Relaxed structures: Pm-3m RuAl(110) on Pnma AlO2H(100)

6 cells of RuAl(110) on 6 of AlO2H(100), with [1-10] along [010]; the film is strained by +0.9% and −2.4% in the plane and +0.9% along its normal. The learned potential PET-MAD placed the film on the substrate, for up to three pairs of terminations. DFT then relaxed up to 6 Å on each side of the interface, with the rest of the substrate held and the rest of the film rigid, and the same atoms of each slab alone.

The interface (84 Al, 48 H, 96 O and 36 Ru atoms), relaxed in r2SCAN+rVV10:
264
Lattice="8.5021 0 0 0 8.719 0 0 0 44.8" pbc="T T F"
O 0.71 0.562 6.999
O 3.544 0.562 6.999
O 6.378 0.562 6.999
H 0.71 1.529 6.965
H 3.545 1.529 6.965
H 6.378 1.529 6.965
O 0.71 4.921 6.999
O 3.544 4.921 6.999
O 6.378 4.921 6.999
H 0.71 5.888 6.965
H 3.545 5.888 6.965
H 6.378 5.888 6.965
Al 2.126 4.172 8.004
Al 4.96 4.172 8.004
Al 7.795 4.172 8.004
Al 2.126 8.532 8.004
Al 4.96 8.532 8.004
Al 7.795 8.532 8.004
O 0.709 3.039 8.413
O 3.543 3.039 8.413
O 6.377 3.039 8.413
O 0.709 7.399 8.413
O 3.543 7.399 8.413
O 6.377 7.399 8.413
O 2.126 0.897 9.445
O 4.96 0.897 9.445
O 7.794 0.897 9.445
O 2.126 5.257 9.445
O 4.96 5.257 9.445
O 7.794 5.257 9.445
Al 0.709 1.977 9.915
Al 3.543 1.977 9.915
Al 6.377 1.977 9.915
Al 0.709 6.336 9.915
Al 3.543 6.336 9.915
Al 6.377 6.336 9.915
H 2.124 3.987 10.45
H 4.958 3.987 10.45
H 7.793 3.987 10.45
H 2.124 8.346 10.45
H 4.958 8.346 10.45
H 7.793 8.346 10.45
O 2.126 3.042 10.77
O 4.96 3.042 10.77
O 7.794 3.042 10.77
O 2.126 7.401 10.77
O 4.96 7.401 10.77
O 7.794 7.401 10.77
O 0.709 1.313 11.789
O 3.542 1.313 11.789
O 6.377 1.313 11.789
O 0.709 5.672 11.789
O 3.542 5.672 11.789
O 6.377 5.672 11.789
H 0.709 0.367 12.13
H 3.542 0.367 12.13
H 6.377 0.367 12.13
H 0.709 4.727 12.13
H 3.542 4.727 12.13
H 6.377 4.727 12.13
Al 2.126 2.384 12.625
Al 4.96 2.384 12.625
Al 7.794 2.384 12.625
Al 2.126 6.743 12.625
Al 4.96 6.743 12.625
Al 7.794 6.743 12.625
O 0.709 3.457 13.139
O 3.542 3.457 13.139
O 6.377 3.457 13.139
O 0.709 7.817 13.139
O 3.542 7.817 13.139
O 6.377 7.817 13.139
O 2.126 1.278 14.116
O 4.96 1.278 14.116
O 7.794 1.278 14.116
O 2.126 5.637 14.116
O 4.96 5.637 14.116
O 7.794 5.637 14.116
Al 0.709 0.204 14.63
Al 3.542 0.204 14.63
Al 6.377 0.204 14.63
Al 0.709 4.564 14.63
Al 3.542 4.564 14.63
Al 6.377 4.564 14.63
H 2.126 2.547 15.125
H 4.96 2.547 15.125
H 7.794 2.547 15.125
H 2.126 6.907 15.125
H 4.96 6.907 15.125
H 7.794 6.907 15.125
O 2.126 3.492 15.466
O 4.96 3.492 15.466
O 7.794 3.492 15.466
O 2.126 7.852 15.466
O 4.96 7.852 15.466
O 7.794 7.852 15.466
O 0.709 0.867 16.477
O 3.542 0.867 16.477
O 6.377 0.867 16.477
O 0.709 5.227 16.477
O 3.542 5.227 16.477
O 6.377 5.227 16.477
H 0.709 1.812 16.819
H 3.542 1.812 16.819
H 6.377 1.812 16.819
H 0.709 6.172 16.819
H 3.542 6.172 16.819
H 6.377 6.172 16.819
Al 2.126 4.155 17.314
Al 4.96 4.155 17.314
Al 7.794 4.155 17.314
Al 2.126 8.515 17.314
Al 4.96 8.515 17.314
Al 7.794 8.515 17.314
O 0.709 3.082 17.827
O 3.542 3.082 17.827
O 6.377 3.082 17.827
O 0.709 7.441 17.827
O 3.542 7.441 17.827
O 6.377 7.441 17.827
O 2.126 0.902 18.805
O 4.96 0.902 18.805
O 7.794 0.902 18.805
O 2.126 5.262 18.805
O 4.96 5.262 18.805
O 7.794 5.262 18.805
Al 0.709 1.976 19.319
Al 3.542 1.976 19.319
Al 6.377 1.976 19.319
Al 0.709 6.335 19.319
Al 3.542 6.335 19.319
Al 6.377 6.335 19.319
H 2.126 3.992 19.814
H 4.96 3.992 19.814
H 7.794 3.992 19.814
H 2.126 8.351 19.814
H 4.96 8.351 19.814
H 7.794 8.351 19.814
O 2.126 3.047 20.155
O 4.96 3.047 20.155
O 7.794 3.047 20.155
O 2.126 7.406 20.155
O 4.96 7.406 20.155
O 7.794 7.406 20.155
O 0.705 1.314 21.172
O 3.54 1.315 21.171
O 6.375 1.316 21.179
O 0.71 5.671 21.169
O 3.536 5.672 21.169
O 6.374 5.672 21.161
H 0.712 0.366 21.484
H 3.537 0.366 21.481
H 6.373 0.371 21.499
H 0.699 4.724 21.479
H 3.547 4.724 21.48
H 6.375 4.727 21.471
Al 2.12 2.381 22.008
Al 4.957 2.367 22.049
Al 2.121 6.737 22.029
Al 4.953 6.746 22.005
Al 7.791 6.746 22.002
Al 7.786 2.363 22.051
O 0.696 3.449 22.513
O 6.372 3.443 22.537
O 3.54 3.45 22.511
O 0.706 7.811 22.499
O 3.535 7.812 22.497
O 6.372 7.805 22.509
O 2.119 1.313 23.512
O 4.957 1.267 23.521
O 7.783 1.261 23.529
O 2.117 5.652 23.532
O 4.952 5.669 23.493
O 7.785 5.666 23.489
Al 3.547 0.188 23.947
Al 0.693 0.185 23.951
Al 6.368 0.17 23.975
Al 0.708 4.551 23.951
Al 3.523 4.551 23.951
Al 6.364 4.562 23.951
H 2.114 2.674 24.6
H 7.801 7.02 24.639
H 4.936 7.032 24.668
O 2.107 3.624 24.883
O 4.926 7.988 24.903
O 7.81 7.97 24.908
O 2.121 8.133 24.889
O 4.924 3.87 24.968
O 7.8 3.892 24.986
H 2.123 7.167 24.996
H 4.883 2.978 25.372
H 7.831 3.006 25.414
Al 1.962 3.226 27.254
Ru 8.305 4.645 27.324
Ru 4.122 7.604 27.326
Ru 8.301 7.636 27.275
Al 1.976 0.336 27.365
Ru 4.118 4.653 27.367
Al 1.943 6.089 27.419
Al 6.206 0.379 27.509
Ru 8.351 1.736 27.464
Ru 4.089 1.757 27.462
Al 6.227 6.112 27.476
Al 6.225 3.158 27.564
Al 8.344 6.131 29.428
Al 4.074 0.301 29.507
Al 8.339 0.289 29.506
Ru 1.951 1.781 29.475
Al 4.08 3.23 29.517
Al 8.335 3.239 29.501
Ru 1.957 4.654 29.464
Al 4.072 6.126 29.46
Ru 1.958 7.584 29.455
Ru 6.207 7.58 29.523
Ru 6.211 1.76 29.606
Ru 6.21 4.676 29.552
Al 1.952 0.312 31.592
Al 6.206 0.288 31.648
Ru 4.075 1.763 31.617
Ru 8.334 1.764 31.613
Al 1.953 3.223 31.604
Ru 4.072 4.682 31.613
Ru 8.339 4.687 31.603
Al 1.956 6.123 31.581
Al 6.202 6.132 31.629
Ru 4.07 7.572 31.607
Ru 8.34 7.565 31.601
Al 6.206 3.237 31.653
Al 4.079 0.313 33.724
Al 8.33 0.313 33.724
Ru 1.955 1.767 33.739
Ru 6.206 1.767 33.739
Al 4.079 3.219 33.724
Al 8.33 3.219 33.724
Ru 1.955 4.673 33.739
Ru 6.206 4.673 33.739
Al 4.079 6.126 33.724
Al 8.33 6.126 33.724
Ru 1.955 7.579 33.739
Ru 6.206 7.579 33.739
Ru 4.08 1.766 35.828
Ru 8.331 1.766 35.828
Ru 4.08 4.672 35.828
Ru 8.331 4.672 35.828
Ru 4.08 7.579 35.828
Ru 8.331 7.579 35.828
Al 1.955 0.313 35.852
Al 6.206 0.313 35.852
Al 1.955 3.219 35.852
Al 6.206 3.219 35.852
Al 1.955 6.125 35.852
Al 6.206 6.125 35.852
Al 4.079 0.315 37.929
Al 8.33 0.315 37.929
Ru 1.953 1.767 37.942
Ru 6.204 1.767 37.942
Al 4.079 3.221 37.929
Al 8.33 3.221 37.929
Ru 1.953 4.674 37.942
Ru 6.204 4.674 37.942
Al 4.079 6.127 37.929
Al 8.33 6.127 37.929
Ru 1.953 7.58 37.942
Ru 6.204 7.58 37.942

The strained slab of Pm-3m RuAl(110) alone (36 Al and 36 Ru atoms), relaxed in r2SCAN+rVV10:
72
Lattice="8.5021 0 0 0 8.719 0 0 0 24" pbc="T T F"
Al 1.89 0.295 6.697
Al 6.141 0.295 6.697
Ru 4.015 1.748 6.737
Ru 8.266 1.748 6.737
Al 1.89 3.201 6.697
Al 6.141 3.201 6.697
Ru 4.015 4.654 6.737
Ru 8.266 4.654 6.737
Al 1.89 6.108 6.697
Al 6.141 6.108 6.697
Ru 4.015 7.561 6.737
Ru 8.266 7.561 6.737
Al 4.015 0.295 8.84
Al 8.266 0.295 8.84
Ru 1.89 1.748 8.821
Ru 6.141 1.748 8.821
Al 4.015 3.201 8.84
Al 8.266 3.201 8.84
Ru 1.89 4.654 8.821
Ru 6.141 4.654 8.821
Al 4.015 6.108 8.84
Al 8.266 6.108 8.84
Ru 1.89 7.561 8.821
Ru 6.141 7.561 8.821
Al 1.889 0.295 10.93
Al 6.141 0.295 10.93
Ru 4.015 1.748 10.943
Ru 8.266 1.748 10.943
Al 1.889 3.201 10.93
Al 6.141 3.201 10.93
Ru 4.015 4.654 10.943
Ru 8.266 4.654 10.943
Al 1.889 6.108 10.93
Al 6.141 6.108 10.93
Ru 4.015 7.561 10.943
Ru 8.266 7.561 10.943
Al 4.014 0.295 13.049
Al 8.265 0.295 13.049
Al 4.014 3.201 13.049
Al 8.265 3.201 13.049
Al 4.014 6.107 13.049
Al 8.265 6.107 13.049
Ru 1.889 1.748 13.064
Ru 6.14 1.748 13.064
Ru 1.889 4.654 13.064
Ru 6.14 4.654 13.064
Ru 1.889 7.561 13.064
Ru 6.14 7.561 13.064
Al 1.889 0.294 15.176
Al 6.14 0.294 15.176
Ru 4.015 1.748 15.152
Ru 8.266 1.748 15.152
Al 1.889 3.201 15.176
Al 6.14 3.201 15.176
Ru 4.015 4.654 15.152
Ru 8.266 4.654 15.152
Al 1.889 6.107 15.176
Al 6.14 6.107 15.176
Ru 4.015 7.561 15.152
Ru 8.266 7.561 15.152
Al 4.013 0.296 17.253
Al 8.265 0.296 17.253
Ru 1.888 1.749 17.267
Ru 6.139 1.749 17.267
Al 4.013 3.202 17.253
Al 8.265 3.202 17.253
Ru 1.888 4.655 17.267
Ru 6.139 4.655 17.267
Al 4.013 6.109 17.253
Al 8.265 6.109 17.253
Ru 1.888 7.561 17.267
Ru 6.139 7.561 17.267
